Relaxed structures: Mn3AuN

In Mn3AuN, every Mn atom was replaced by V, Co or Ni. Each began in the structure of Mn3AuN, and the atoms and the lattice relaxed within its symmetry.

Mn3AuN (P-4m2), spin-polarized, relaxed in PBEsol (VASP):
{"group": "P-4m2", "cell": {"a": 3.916, "c": 3.804}, "sites": [["Au", "1a", 0, 0, 0], ["Mn", "1b", 0.5, 0.5, 0], ["Mn", "2g", 0, 0.5, 0.4824], ["N", "1c", 0.5, 0.5, 0.5]]}

V3AuN (Pm-3m), relaxed in PBEsol (VASP):
{"group": "Pm-3m", "cell": {"a": 3.923}, "sites": [["Au", "1a", 0, 0, 0], ["N", "1b", 0.5, 0.5, 0.5], ["V", "3c", 0, 0.5, 0.5]]}

V3AuN (P4/mmm), held on the lattice of Mn3AuN, relaxed in PBEsol (VASP):
{"group": "P4/mmm", "cell": {"a": 3.916, "c": 3.804}, "sites": [["Au", "1a", 0, 0, 0], ["N", "1d", 0.5, 0.5, 0.5], ["V", "1c", 0.5, 0.5, 0], ["V", "2e", 0, 0.5, 0.5]]}
